Relaxed structures from a DFT study of Ag at the coincidence interface of Ru(0001) with β-Si3N4(0001)

They can include metastable forms and reference structures, such as a clean host or a free molecule. Learned potentials proposed many of the starting structures, and made any amorphous part.

A slab (AgN96Ru149Si72), relaxed in r2SCAN with the first 67 atoms held:
318
Lattice="13.5215 0 0 -6.7608 11.71 0 0 0 35.77" pbc="T T F"
N 11.282 1.07 15.294
N 2.063 1.39 15.295
N 6.953 1.432 15.294
N 4.525 4.998 15.295
N 0.169 5.326 15.295
N 8.827 5.316 15.28
N -2.257 8.893 15.28
N 2.044 9.211 15.294
N 6.948 9.215 15.28
Si 5.221 1.648 15.429
Si -1.186 2.462 15.429
Si 9.543 3.704 15.356
Si -1.563 5.524 15.421
Si 5.563 6.399 15.421
Si 2.723 7.604 15.429
Si 5.194 9.401 15.356
Si -1.219 10.318 15.356
Si -4.003 11.5 15.421
N 4.496 0.027 15.486
N -2.228 3.9 15.486
N 4.488 7.787 15.486
N 9.013 0.001 16.692
Si 10.805 0.17 16.692
Si 7.971 1.469 16.692
N 8.974 2.833 16.679
N 2.252 3.904 16.69
Si 8.375 6.158 16.708
N -4.508 7.808 16.66
Si -2.761 8.08 16.708
Si 7.904 9.185 16.708
Si 1.502 10.075 16.692
N -0.181 10.261 16.679
N 4.724 10.329 16.679
Si 1.597 2.174 16.758
N -0.166 2.264 16.848
N 4.882 2.631 16.848
Si 4.079 4.202 16.758
Si 1.082 5.337 16.758
N 2.041 6.818 16.848
N -2.109 6.414 16.856
N 6.606 6.427 16.856
N -4.501 10.583 16.856
Ru -3.128 5.488 18.645
Ru 6.313 7.772 18.645
Ru -3.189 10.163 18.645
Ru 2.24 0.791 18.666
Ru -0.457 0.888 18.69
Ru 6.22 3.066 18.69
Ru 9.002 3.11 18.708
Ru 4.955 5.45 18.666
Ru 7.588 5.405 18.734
Ru -0.438 5.472 18.666
Ru -1.716 7.775 18.734
Ru 0.995 7.76 18.69
Ru -0.434 10.147 18.708
Ru -5.877 10.243 18.734
Ru 4.95 10.166 18.708
Ru 4.944 0.763 18.763
Ru 3.578 3.05 18.85
Ru -1.814 3.144 18.763
Ru 0.849 3.183 18.85
Ru 2.329 5.48 18.85
Ru -4.508 7.808 18.815
Ru 3.627 7.806 18.763
Ru 7.614 0.785 18.866
Ru 10.392 0.82 18.866
Ru 2.272 10.108 18.866
N 4.504 0.002 6.501
N -2.253 3.906 6.5
N 4.506 7.806 6.501
N 11.256 1.064 6.7
N 2.049 1.436 6.707
N 6.971 1.412 6.7
N 4.492 4.963 6.707
N 0.216 5.314 6.707
N 8.81 5.338 6.694
N -2.267 8.867 6.694
N 2.051 9.237 6.7
N 6.976 9.219 6.694
Si 2.808 0.046 6.946
Si 5.389 1.45 6.946
Si 12.079 2.416 6.946
Si 9.57 3.948 6.934
Si -1.367 5.352 6.945
Si 5.316 6.315 6.945
Si 2.81 7.849 6.946
Si 5.393 9.256 6.934
Si -1.444 10.22 6.934
Si 10.763 0.188 8.049
Si 7.978 1.423 8.05
Si 8.299 6.202 8.046
Si -2.76 7.992 8.046
Si 7.98 9.23 8.046
Si 1.539 10.103 8.049
N 9.013 0.001 8.077
Si 1.538 2.299 8.059
N 9.059 2.851 8.14
N 2.252 3.905 8.087
Si 4.001 4.089 8.058
Si 1.219 5.326 8.058
N -4.508 7.808 8.071
N 4.697 10.247 8.14
N -0.238 10.326 8.14
N 4.696 2.439 8.155
N -0.238 2.521 8.155
N -2.063 6.343 8.152
N 6.522 6.423 8.152
N 2.3 6.753 8.155
N -4.462 10.658 8.152
N 4.505 0.001 9.554
N 11.294 1.004 9.569
N 1.979 1.429 9.577
N 7.005 1.475 9.569
Si 5.248 1.623 9.624
Si -1.221 2.451 9.624
Si 9.491 3.737 9.607
N -2.255 3.905 9.553
N 4.534 4.905 9.576
N 8.739 5.332 9.563
N 0.245 5.38 9.576
Si -1.512 5.526 9.621
Si 5.539 6.354 9.621
Si 2.731 7.639 9.624
N 4.507 7.807 9.553
N -2.228 8.808 9.563
N 1.98 9.235 9.569
N 7.007 9.283 9.563
Si 5.249 9.43 9.607
Si -1.221 10.257 9.607
Si -4.03 11.544 9.622
N 9.013 0.001 11.019
Si 10.769 0.186 11.005
Si 7.976 1.429 11.006
Si 1.534 2.293 11.014
N 9.011 2.868 11.027
N 2.252 3.905 11.025
Si 4.007 4.088 11.014
Si 1.216 5.333 11.014
Si 8.294 6.198 10.999
N -2.024 6.376 11.047
N 6.531 6.372 11.047
N -4.508 7.808 11.005
Si -2.755 7.99 10.999
Si 7.979 9.236 10.999
Si 1.534 10.099 11.006
N -0.229 10.276 11.027
N 4.736 10.279 11.027
N -4.511 10.675 11.047
N -0.229 2.47 11.05
N 4.736 2.473 11.05
N 2.251 6.771 11.05
N 8.771 5.327 12.441
N -2.239 8.838 12.441
N 6.986 9.258 12.441
N 4.503 0.003 12.498
N 11.289 1.031 12.45
N 2.009 1.422 12.459
N 6.984 1.457 12.45
Si 5.223 1.619 12.501
Si -1.212 2.475 12.501
Si 9.512 3.72 12.467
N -2.252 3.906 12.497
N 4.524 4.935 12.459
N 0.224 5.357 12.459
Si -1.535 5.52 12.497
Si 5.546 6.377 12.497
Si 2.747 7.62 12.501
N 4.506 7.804 12.497
N 2.007 9.225 12.45
Si 5.224 9.419 12.467
Si -1.218 10.284 12.467
Si -4.013 11.527 12.497
N 9.013 0.001 13.916
Si 10.776 0.182 13.882
Si 7.976 1.437 13.882
Si 1.538 2.287 13.895
N -0.219 2.464 13.944
N 4.735 2.485 13.943
N 9.019 2.868 13.894
N 2.252 3.905 13.923
Si 4.011 4.094 13.895
Si 1.209 5.333 13.895
Si 8.296 6.196 13.873
N -2.031 6.381 13.94
N 6.539 6.376 13.94
N 2.241 6.765 13.944
N -4.508 7.808 13.895
Si -2.753 7.993 13.873
Si 7.975 9.235 13.873
Si 1.528 10.094 13.883
N -0.233 10.283 13.894
N 4.732 10.273 13.894
N -4.511 10.667 13.94
Ru 0.912 1.537 20.811
Ru 3.59 1.503 20.829
Ru 6.288 1.564 20.818
Ru 11.735 1.575 20.814
Ru -0.495 3.94 20.83
Ru 4.967 3.924 20.807
Ru 7.649 3.885 20.795
Ru 10.34 3.919 20.768
Ru 0.874 6.242 20.807
Ru 9.009 6.202 20.79
Ru 3.659 6.263 20.832
Ru -3.117 8.602 20.79
Ru -0.433 8.584 20.794
Ru 2.261 8.561 20.815
Ru 4.985 8.599 20.767
Ru 7.625 8.61 20.79
Ru -1.805 10.896 20.768
Ru 6.303 10.946 20.792
Ru 8.991 1.579 20.888
Ru 2.252 3.901 20.854
Ru -1.828 6.234 20.87
Ru 6.311 6.273 20.871
Ru -4.491 10.912 20.871
Ru 0.894 10.898 20.888
Ru 3.632 10.936 20.899
Ru 2.247 0.773 22.945
Ru 3.617 3.11 22.949
Ru -0.456 5.471 22.942
Ru 2.257 5.482 22.949
Ru 4.963 5.465 22.944
Ru 7.664 5.46 22.937
Ru 10.349 5.459 22.946
Ru -1.802 7.811 22.939
Ru 6.31 7.823 22.948
Ru -3.144 10.14 22.944
Ru 7.655 10.15 22.94
Ru 4.962 0.764 22.966
Ru 7.645 0.776 22.971
Ru 10.369 0.795 22.96
Ru 13.065 0.782 22.969
Ru 0.883 3.116 22.95
Ru 6.306 3.116 22.953
Ru 9.011 3.143 22.954
Ru 11.702 3.127 22.965
Ru 0.907 7.807 22.954
Ru 3.616 7.819 22.98
Ru 9.012 7.807 22.957
Ru -0.471 10.139 22.954
Ru 2.266 10.138 22.96
Ru 4.975 10.14 22.956
Ru 0.9 1.559 25.119
Ru 3.601 1.56 25.108
Ru 6.309 1.56 25.122
Ru 9.015 1.56 25.115
Ru 11.719 1.56 25.116
Ru -0.45 3.901 25.107
Ru 2.254 3.899 25.086
Ru 4.953 3.901 25.108
Ru 7.659 3.901 25.104
Ru 10.362 3.905 25.111
Ru -1.805 6.242 25.11
Ru 0.9 6.24 25.11
Ru 3.606 6.241 25.117
Ru 6.309 6.246 25.112
Ru 9.009 6.241 25.098
Ru -3.155 8.585 25.097
Ru -0.453 8.582 25.107
Ru 2.248 8.581 25.116
Ru 4.964 8.59 25.113
Ru 7.662 8.585 25.104
Ru -4.508 10.922 25.115
Ru -1.805 10.921 25.111
Ru 0.903 10.92 25.117
Ru 3.606 10.926 25.13
Ru 6.31 10.924 25.111
Ru 2.255 0.775 27.236
Ru 4.954 0.773 27.248
Ru 7.667 0.773 27.248
Ru 10.366 0.759 27.224
Ru -1.804 3.126 27.249
Ru 0.9 3.121 27.24
Ru 3.604 3.116 27.249
Ru 6.307 3.122 27.246
Ru 9.011 3.125 27.239
Ru -3.159 5.47 27.233
Ru -0.449 5.457 27.233
Ru 2.251 5.457 27.238
Ru 4.958 5.457 27.235
Ru 7.659 5.459 27.235
Ru -4.503 7.798 27.245
Ru -1.812 7.799 27.232
Ru 0.896 7.796 27.248
Ru 6.315 7.799 27.242
Ru -3.156 10.144 27.239
Ru -0.456 10.137 27.24
Ru 2.271 10.149 27.227
Ru 7.666 10.138 27.239
Ru 4.94 10.152 27.227
Ru 13.066 0.773 27.257
Ru 3.607 7.808 27.258
Ru 0.906 1.562 29.295
Ru 3.605 1.555 29.289
Ru 6.304 1.56 29.294
Ru 8.986 1.615 29.293
Ru 11.747 1.614 29.294
Ru -0.47 3.868 29.288
Ru 2.257 3.896 29.282
Ru 4.951 3.895 29.289
Ru 7.681 3.867 29.286
Ru 10.364 3.918 29.279
Ru -1.802 6.236 29.29
Ru 3.605 6.233 29.293
Ru 9.011 6.236 29.287
Ru 0.922 6.266 29.288
Ru 6.289 6.267 29.292
Ru 2.219 8.523 29.295
Ru 4.992 8.524 29.295
Ru -3.156 8.586 29.288
Ru -0.468 8.572 29.28
Ru 7.676 8.572 29.282
Ru -4.549 10.925 29.294
Ru -1.764 10.922 29.288
Ru 0.832 10.921 29.293
Ru 6.378 10.92 29.293
Ag 3.605 10.921 29.717

A slab (AgN96Ru150Si72), relaxed in r2SCAN with the first 67 atoms held:
319
Lattice="13.5215 0 0 -6.7608 11.71 0 0 0 35.77" pbc="T T F"
N 11.282 1.07 15.294
N 2.063 1.39 15.295
N 6.953 1.432 15.294
N 4.525 4.998 15.295
N 0.169 5.326 15.295
N 8.827 5.316 15.28
N -2.257 8.893 15.28
N 2.044 9.211 15.294
N 6.948 9.215 15.28
Si 5.221 1.648 15.429
Si -1.186 2.462 15.429
Si 9.543 3.704 15.356
Si -1.563 5.524 15.421
Si 5.563 6.399 15.421
Si 2.723 7.604 15.429
Si 5.194 9.401 15.356
Si -1.219 10.318 15.356
Si -4.003 11.5 15.421
N 4.496 0.027 15.486
N -2.228 3.9 15.486
N 4.488 7.787 15.486
N 9.013 0.001 16.692
Si 10.805 0.17 16.692
Si 7.971 1.469 16.692
N 8.974 2.833 16.679
N 2.252 3.904 16.69
Si 8.375 6.158 16.708
N -4.508 7.808 16.66
Si -2.761 8.08 16.708
Si 7.904 9.185 16.708
Si 1.502 10.075 16.692
N -0.181 10.261 16.679
N 4.724 10.329 16.679
Si 1.597 2.174 16.758
N -0.166 2.264 16.848
N 4.882 2.631 16.848
Si 4.079 4.202 16.758
Si 1.082 5.337 16.758
N 2.041 6.818 16.848
N -2.109 6.414 16.856
N 6.606 6.427 16.856
N -4.501 10.583 16.856
Ru -3.128 5.488 18.645
Ru 6.313 7.772 18.645
Ru -3.189 10.163 18.645
Ru 2.24 0.791 18.666
Ru -0.457 0.888 18.69
Ru 6.22 3.066 18.69
Ru 9.002 3.11 18.708
Ru 4.955 5.45 18.666
Ru 7.588 5.405 18.734
Ru -0.438 5.472 18.666
Ru -1.716 7.775 18.734
Ru 0.995 7.76 18.69
Ru -0.434 10.147 18.708
Ru -5.877 10.243 18.734
Ru 4.95 10.166 18.708
Ru 4.944 0.763 18.763
Ru 3.578 3.05 18.85
Ru -1.814 3.144 18.763
Ru 0.849 3.183 18.85
Ru 2.329 5.48 18.85
Ru -4.508 7.808 18.815
Ru 3.627 7.806 18.763
Ru 7.614 0.785 18.866
Ru 10.392 0.82 18.866
Ru 2.272 10.108 18.866
N 4.504 0.002 6.498
N -2.253 3.906 6.498
N 4.506 7.806 6.498
N 11.256 1.064 6.698
N 2.049 1.435 6.704
N 6.971 1.413 6.698
N 4.492 4.964 6.704
N 0.215 5.315 6.704
N 8.809 5.338 6.692
N -2.268 8.867 6.692
N 2.051 9.238 6.698
N 6.976 9.219 6.692
Si 2.809 0.046 6.943
Si 5.389 1.45 6.943
Si 12.079 2.416 6.944
Si 9.57 3.949 6.932
Si -1.368 5.353 6.943
Si 5.316 6.316 6.943
Si 2.81 7.849 6.943
Si 5.392 9.256 6.931
Si -1.444 10.22 6.931
Si 10.762 0.187 8.047
Si 7.977 1.423 8.047
Si 8.298 6.202 8.044
Si -2.76 7.992 8.043
Si 7.979 9.23 8.043
Si 1.539 10.104 8.047
N 9.013 0.002 8.075
Si 1.538 2.299 8.056
N 9.059 2.851 8.138
N 2.252 3.905 8.083
Si 4 4.089 8.056
Si 1.219 5.327 8.056
N -2.064 6.343 8.149
N 6.522 6.423 8.149
N -4.508 7.808 8.069
N 4.697 10.247 8.138
N -0.239 10.327 8.138
N -4.462 10.658 8.149
N 4.696 2.44 8.153
N -0.239 2.521 8.153
N 2.299 6.754 8.152
N 4.505 0.001 9.551
N 11.294 1.003 9.567
N 1.978 1.429 9.574
N 7.005 1.476 9.567
Si 5.247 1.623 9.621
Si -1.221 2.451 9.621
Si 9.491 3.737 9.604
N -2.255 3.905 9.551
N 4.533 4.905 9.574
N 8.739 5.333 9.561
N 0.245 5.379 9.574
Si -1.512 5.527 9.619
Si 5.539 6.354 9.619
Si 2.73 7.639 9.621
N 4.506 7.808 9.551
N -2.228 8.808 9.561
N 1.979 9.235 9.567
N 7.006 9.283 9.561
Si 5.249 9.43 9.604
Si -1.222 10.257 9.604
Si -4.031 11.544 9.619
N 9.013 0.001 11.017
Si 10.769 0.186 11.003
Si 7.976 1.43 11.003
Si 1.533 2.293 11.012
N -0.229 2.47 11.048
N 4.736 2.473 11.048
N 9.012 2.868 11.025
N 2.252 3.905 11.023
Si 4.007 4.088 11.012
Si 1.216 5.333 11.012
Si 8.293 6.198 10.997
N -2.024 6.376 11.045
N 6.531 6.372 11.045
N 2.25 6.771 11.048
N -4.508 7.808 11.003
Si -2.754 7.99 10.997
Si 7.979 9.236 10.997
Si 1.534 10.099 11.003
N -0.23 10.277 11.025
N 4.736 10.279 11.025
N -4.511 10.676 11.045
N 11.288 1.031 12.449
N 6.984 1.457 12.449
N 8.771 5.327 12.439
N -2.239 8.839 12.439
N 2.006 9.226 12.448
N 6.986 9.258 12.439
N 4.503 0.003 12.496
N 2.009 1.422 12.457
Si 5.223 1.619 12.499
Si -1.212 2.475 12.499
Si 9.512 3.72 12.466
N -2.252 3.907 12.495
N 4.524 4.935 12.457
N 0.224 5.357 12.457
Si -1.535 5.521 12.495
Si 5.545 6.377 12.495
Si 2.747 7.62 12.499
N 4.506 7.804 12.496
Si 5.224 9.419 12.466
Si -1.218 10.284 12.466
Si -4.014 11.527 12.495
N 9.013 0.001 13.916
Si 10.776 0.182 13.881
Si 7.975 1.438 13.881
Si 1.538 2.287 13.894
N -0.219 2.465 13.942
N 4.736 2.485 13.942
N 9.019 2.868 13.893
N 2.252 3.905 13.922
Si 4.011 4.094 13.894
Si 1.209 5.333 13.894
Si 8.296 6.196 13.871
N -2.031 6.381 13.939
N 6.538 6.376 13.939
N 2.241 6.765 13.942
N -4.508 7.808 13.894
Si -2.753 7.993 13.872
Si 7.975 9.235 13.871
Si 1.528 10.094 13.881
N -0.233 10.283 13.893
N 4.732 10.273 13.893
N -4.511 10.667 13.939
Ru 0.915 1.538 20.807
Ru 3.59 1.501 20.829
Ru 6.285 1.565 20.815
Ru 11.734 1.576 20.816
Ru -0.495 3.943 20.828
Ru 4.968 3.925 20.807
Ru 7.648 3.887 20.795
Ru 10.34 3.92 20.768
Ru 0.873 6.242 20.806
Ru 9.008 6.203 20.791
Ru 3.66 6.261 20.828
Ru -3.118 8.603 20.791
Ru -0.434 8.584 20.795
Ru 2.259 8.562 20.817
Ru 4.985 8.599 20.769
Ru 7.627 8.61 20.79
Ru -1.807 10.896 20.768
Ru 6.304 10.945 20.794
Ru 8.991 1.58 20.887
Ru 2.252 3.902 20.854
Ru -1.829 6.235 20.872
Ru 6.312 6.271 20.871
Ru -4.489 10.912 20.87
Ru 0.893 10.898 20.887
Ru 3.634 10.937 20.888
Ru 2.248 0.774 22.944
Ru 0.883 3.118 22.947
Ru 3.617 3.113 22.949
Ru -0.455 5.472 22.943
Ru 2.257 5.482 22.948
Ru 4.962 5.464 22.945
Ru 7.664 5.462 22.939
Ru 10.348 5.46 22.946
Ru -1.802 7.812 22.94
Ru 6.312 7.824 22.947
Ru -3.144 10.14 22.946
Ru 7.656 10.149 22.94
Ru 4.962 0.765 22.964
Ru 7.645 0.776 22.957
Ru 10.369 0.796 22.957
Ru 13.065 0.784 22.953
Ru 6.306 3.118 22.952
Ru 9.012 3.144 22.953
Ru 11.701 3.128 22.963
Ru 0.906 7.808 22.952
Ru 3.616 7.819 22.963
Ru 9.013 7.807 22.959
Ru -0.471 10.138 22.954
Ru 2.265 10.141 22.957
Ru 4.976 10.14 22.954
Ru 0.904 1.559 25.109
Ru 3.601 1.559 25.113
Ru 6.304 1.561 25.113
Ru 9.011 1.56 25.113
Ru 11.721 1.56 25.114
Ru -0.452 3.905 25.107
Ru 2.251 3.901 25.094
Ru 4.954 3.902 25.116
Ru 7.659 3.905 25.105
Ru 10.361 3.905 25.11
Ru -1.807 6.244 25.114
Ru 0.898 6.24 25.115
Ru 3.606 6.241 25.114
Ru 6.31 6.246 25.117
Ru 9.01 6.243 25.102
Ru -3.155 8.584 25.101
Ru -0.453 8.583 25.106
Ru 2.249 8.579 25.112
Ru 4.962 8.587 25.111
Ru 7.661 8.587 25.101
Ru -4.507 10.924 25.116
Ru -1.806 10.923 25.112
Ru 0.901 10.925 25.114
Ru 3.605 10.928 25.115
Ru 6.311 10.928 25.108
Ru -0.448 0.777 27.25
Ru 2.253 0.777 27.237
Ru 7.66 0.777 27.242
Ru 10.365 0.777 27.241
Ru 0.889 3.114 27.233
Ru 3.604 3.115 27.238
Ru 6.317 3.116 27.24
Ru 9.011 3.122 27.242
Ru -0.454 5.461 27.237
Ru 2.25 5.463 27.237
Ru 4.958 5.462 27.234
Ru 7.663 5.463 27.24
Ru 10.362 5.463 27.242
Ru -1.806 7.804 27.24
Ru 0.897 7.801 27.25
Ru 3.607 7.814 27.243
Ru 6.312 7.805 27.243
Ru -3.157 10.142 27.242
Ru -0.452 10.143 27.241
Ru 2.251 10.144 27.243
Ru 4.959 10.145 27.243
Ru 7.661 10.143 27.24
Ru 4.955 0.775 27.25
Ru 11.717 3.122 27.253
Ru 9.013 7.803 27.252
Ru 0.898 1.558 29.289
Ru 3.605 1.561 29.291
Ru 6.31 1.557 29.287
Ru 9.014 1.556 29.288
Ru 11.717 1.555 29.288
Ru -0.455 3.9 29.288
Ru 2.239 3.891 29.278
Ru 4.967 3.888 29.286
Ru 7.664 3.901 29.287
Ru 10.364 3.899 29.289
Ru -1.806 6.242 29.293
Ru 0.908 6.237 29.291
Ru 6.303 6.237 29.296
Ru 9.014 6.242 29.289
Ru 3.604 6.258 29.287
Ru -3.156 8.582 29.289
Ru -0.455 8.585 29.288
Ru 2.249 8.582 29.288
Ru 4.961 8.586 29.289
Ru 7.662 8.584 29.29
Ru -4.51 10.925 29.294
Ru -1.805 10.921 29.288
Ru 0.901 10.926 29.29
Ru 3.603 10.928 29.289
Ru 6.31 10.923 29.289
Ag 3.594 4.675 31.534

A slab (AgN96Ru150Si72), relaxed in r2SCAN with the first 67 atoms held:
319
Lattice="13.5215 0 0 -6.7608 11.71 0 0 0 35.77" pbc="T T F"
N 11.282 1.07 15.294
N 2.063 1.39 15.295
N 6.953 1.432 15.294
N 4.525 4.998 15.295
N 0.169 5.326 15.295
N 8.827 5.316 15.28
N -2.257 8.893 15.28
N 2.044 9.211 15.294
N 6.948 9.215 15.28
Si 5.221 1.648 15.429
Si -1.186 2.462 15.429
Si 9.543 3.704 15.356
Si -1.563 5.524 15.421
Si 5.563 6.399 15.421
Si 2.723 7.604 15.429
Si 5.194 9.401 15.356
Si -1.219 10.318 15.356
Si -4.003 11.5 15.421
N 4.496 0.027 15.486
N -2.228 3.9 15.486
N 4.488 7.787 15.486
N 9.013 0.001 16.692
Si 10.805 0.17 16.692
Si 7.971 1.469 16.692
N 8.974 2.833 16.679
N 2.252 3.904 16.69
Si 8.375 6.158 16.708
N -4.508 7.808 16.66
Si -2.761 8.08 16.708
Si 7.904 9.185 16.708
Si 1.502 10.075 16.692
N -0.181 10.261 16.679
N 4.724 10.329 16.679
Si 1.597 2.174 16.758
N -0.166 2.264 16.848
N 4.882 2.631 16.848
Si 4.079 4.202 16.758
Si 1.082 5.337 16.758
N 2.041 6.818 16.848
N -2.109 6.414 16.856
N 6.606 6.427 16.856
N -4.501 10.583 16.856
Ru -3.128 5.488 18.645
Ru 6.313 7.772 18.645
Ru -3.189 10.163 18.645
Ru 2.24 0.791 18.666
Ru -0.457 0.888 18.69
Ru 6.22 3.066 18.69
Ru 9.002 3.11 18.708
Ru 4.955 5.45 18.666
Ru 7.588 5.405 18.734
Ru -0.438 5.472 18.666
Ru -1.716 7.775 18.734
Ru 0.995 7.76 18.69
Ru -0.434 10.147 18.708
Ru -5.877 10.243 18.734
Ru 4.95 10.166 18.708
Ru 4.944 0.763 18.763
Ru 3.578 3.05 18.85
Ru -1.814 3.144 18.763
Ru 0.849 3.183 18.85
Ru 2.329 5.48 18.85
Ru -4.508 7.808 18.815
Ru 3.627 7.806 18.763
Ru 7.614 0.785 18.866
Ru 10.392 0.82 18.866
Ru 2.272 10.108 18.866
Ag 3.606 10.789 5.489
N 4.494 0.006 6.498
N 11.252 3.896 6.495
N 4.512 7.813 6.51
N 11.214 1.048 6.704
N 2.042 1.44 6.699
N 6.968 1.406 6.697
N 4.509 4.979 6.718
N 0.202 5.303 6.698
N 8.805 5.35 6.692
N -2.268 8.865 6.689
N 6.947 9.231 6.701
N 2.093 9.283 6.675
Si 5.329 9.465 6.694
Si 2.792 0.044 6.943
Si 5.381 1.451 6.947
Si 12.056 2.411 6.946
Si 9.553 3.959 6.938
Si -1.38 5.348 6.944
Si 2.852 7.858 6.935
Si -1.459 10.224 6.936
Si 5.311 6.351 6.96
Si 1.212 5.337 8.047
Si 8.289 6.213 8.048
Si -2.772 7.995 8.042
Si 7.948 9.227 8.03
N 9.009 0.013 8.074
Si 10.772 0.174 8.117
Si 7.966 1.437 8.056
Si 1.536 2.303 8.052
N -0.257 2.502 8.145
N 9.053 2.857 8.142
N 2.247 3.914 8.078
Si 4.003 4.102 8.056
N -2.07 6.344 8.147
N 2.263 6.792 8.135
N 9.009 7.813 8.067
Si 1.534 10.117 8.066
N -0.239 10.322 8.133
N -4.467 10.658 8.149
N 4.694 2.443 8.154
N 6.524 6.427 8.163
N 4.718 10.277 8.168
N 4.505 0.001 9.548
N -2.257 3.913 9.548
N 11.285 1.027 9.589
N 1.976 1.434 9.57
N 7.001 1.478 9.57
Si 5.24 1.625 9.624
Si -1.224 2.466 9.63
Si 9.487 3.745 9.611
N 4.527 4.91 9.579
N 8.739 5.337 9.562
N 0.242 5.381 9.569
Si -1.514 5.534 9.618
Si 5.537 6.361 9.623
Si 2.732 7.641 9.619
N 4.497 7.805 9.555
N -2.228 8.808 9.559
N 1.975 9.239 9.56
N 7.008 9.272 9.562
Si 5.255 9.427 9.576
Si -1.226 10.256 9.608
Si -4.037 11.542 9.616
N 9.015 0.002 11.014
Si 10.775 0.177 11.018
Si 7.976 1.432 11.007
Si 1.535 2.296 11.012
N -0.228 2.477 11.049
N 4.732 2.474 11.05
N 9.009 2.871 11.027
N 2.25 3.907 11.021
Si 4.005 4.092 11.014
Si 1.213 5.334 11.01
Si 8.291 6.201 11
N -2.023 6.379 11.045
N 6.529 6.372 11.049
N 2.243 6.775 11.043
N -4.508 7.808 11.005
Si -2.757 7.992 10.998
Si 7.975 9.235 10.993
Si 1.533 10.101 11.006
N -0.23 10.278 11.024
N 4.741 10.275 11.022
N -4.512 10.677 11.043
N 6.983 1.457 12.449
N 8.771 5.328 12.44
N -2.239 8.84 12.439
N 2.006 9.226 12.446
N 6.987 9.257 12.439
N 4.502 0.004 12.494
N 11.291 1.031 12.455
N 2.008 1.423 12.456
Si 5.221 1.62 12.501
Si -1.212 2.477 12.503
Si 9.511 3.723 12.469
N -2.253 3.907 12.494
N 4.522 4.936 12.459
N 0.223 5.357 12.456
Si -1.536 5.522 12.496
Si 5.545 6.378 12.498
Si 2.747 7.619 12.498
N 4.505 7.803 12.498
Si 5.225 9.419 12.461
Si -1.219 10.285 12.467
Si -4.015 11.526 12.494
N 9.014 0.001 13.914
Si 10.777 0.179 13.885
Si 7.976 1.437 13.883
Si 1.538 2.287 13.895
N -0.219 2.466 13.943
N 4.735 2.485 13.943
N 9.019 2.868 13.893
N 2.252 3.905 13.921
Si 4.01 4.095 13.895
Si 1.208 5.333 13.894
Si 8.296 6.197 13.873
N -2.031 6.381 13.938
N 6.539 6.375 13.94
N 2.239 6.766 13.941
N -4.508 7.808 13.895
Si -2.754 7.994 13.873
Si 7.974 9.235 13.871
Si 1.528 10.094 13.882
N -0.232 10.283 13.892
N 4.732 10.271 13.892
N -4.511 10.668 13.938
Ru 0.914 1.539 20.808
Ru 3.59 1.502 20.829
Ru 6.286 1.566 20.815
Ru 11.733 1.576 20.816
Ru -0.495 3.942 20.829
Ru 4.968 3.925 20.808
Ru 7.649 3.887 20.795
Ru 10.34 3.92 20.768
Ru 0.873 6.242 20.806
Ru 9.008 6.203 20.791
Ru 3.66 6.261 20.828
Ru -3.118 8.603 20.791
Ru -0.434 8.584 20.795
Ru 2.259 8.563 20.817
Ru 4.985 8.6 20.769
Ru 7.627 8.61 20.791
Ru -1.807 10.896 20.767
Ru 6.304 10.945 20.794
Ru 8.991 1.581 20.888
Ru 2.252 3.902 20.854
Ru -1.829 6.235 20.871
Ru 6.312 6.271 20.871
Ru -4.49 10.912 20.87
Ru 0.894 10.898 20.888
Ru 3.634 10.937 20.889
Ru 2.248 0.774 22.945
Ru 0.883 3.119 22.949
Ru 3.617 3.111 22.948
Ru -0.456 5.472 22.944
Ru 2.256 5.483 22.948
Ru 4.963 5.466 22.944
Ru 7.664 5.462 22.939
Ru 10.348 5.46 22.947
Ru -1.802 7.812 22.94
Ru 6.311 7.825 22.947
Ru -3.144 10.141 22.947
Ru 7.656 10.15 22.94
Ru 4.962 0.765 22.965
Ru 7.645 0.777 22.958
Ru 10.369 0.797 22.958
Ru 13.065 0.785 22.954
Ru 6.306 3.119 22.953
Ru 9.012 3.145 22.954
Ru 11.701 3.129 22.964
Ru -4.509 7.808 22.959
Ru 0.906 7.81 22.953
Ru 3.616 7.82 22.965
Ru -0.471 10.139 22.954
Ru 2.265 10.141 22.957
Ru 4.976 10.141 22.955
Ru 0.903 1.562 25.111
Ru 3.601 1.561 25.109
Ru 6.306 1.564 25.114
Ru 9.011 1.562 25.114
Ru 11.721 1.561 25.115
Ru -0.451 3.905 25.109
Ru 2.252 3.903 25.088
Ru 4.954 3.904 25.111
Ru 7.658 3.905 25.107
Ru 10.361 3.907 25.112
Ru -1.807 6.245 25.115
Ru 0.899 6.241 25.111
Ru 3.605 6.242 25.11
Ru 6.31 6.247 25.114
Ru 9.01 6.244 25.103
Ru -3.155 8.585 25.102
Ru -0.453 8.584 25.107
Ru 2.25 8.581 25.114
Ru 4.96 8.588 25.113
Ru 7.661 8.589 25.102
Ru -4.507 10.925 25.116
Ru -1.806 10.923 25.113
Ru 0.901 10.926 25.115
Ru 3.604 10.929 25.116
Ru 6.311 10.929 25.109
Ru -0.45 0.779 27.248
Ru 2.252 0.779 27.237
Ru 4.955 0.777 27.25
Ru 7.66 0.779 27.24
Ru 10.364 0.779 27.241
Ru 0.899 3.121 27.241
Ru 3.604 3.12 27.241
Ru 6.307 3.122 27.248
Ru 9.011 3.122 27.241
Ru -0.453 5.462 27.237
Ru 2.252 5.463 27.24
Ru 4.956 5.463 27.236
Ru 7.662 5.464 27.239
Ru 10.362 5.465 27.242
Ru -1.807 7.805 27.24
Ru 0.898 7.802 27.249
Ru 6.311 7.806 27.242
Ru -3.158 10.143 27.242
Ru -0.452 10.144 27.241
Ru 2.252 10.146 27.242
Ru 4.958 10.148 27.241
Ru 7.661 10.144 27.24
Ru 11.716 3.122 27.251
Ru 3.606 7.804 27.251
Ru 9.012 7.804 27.253
Ru 0.899 1.563 29.289
Ru 3.604 1.558 29.288
Ru 6.309 1.561 29.288
Ru 9.012 1.559 29.288
Ru 11.718 1.558 29.288
Ru -0.453 3.9 29.288
Ru 2.253 3.901 29.281
Ru 4.953 3.899 29.288
Ru 7.662 3.902 29.287
Ru 10.363 3.903 29.287
Ru -1.804 6.243 29.293
Ru 0.903 6.242 29.288
Ru 3.604 6.244 29.288
Ru 6.307 6.242 29.293
Ru 9.012 6.243 29.29
Ru -3.157 8.585 29.29
Ru -0.454 8.586 29.288
Ru 2.25 8.582 29.288
Ru 4.959 8.586 29.288
Ru 7.66 8.585 29.29
Ru -4.51 10.929 29.294
Ru -1.806 10.925 29.288
Ru 0.901 10.928 29.288
Ru 3.603 10.928 29.289
Ru 6.31 10.925 29.287
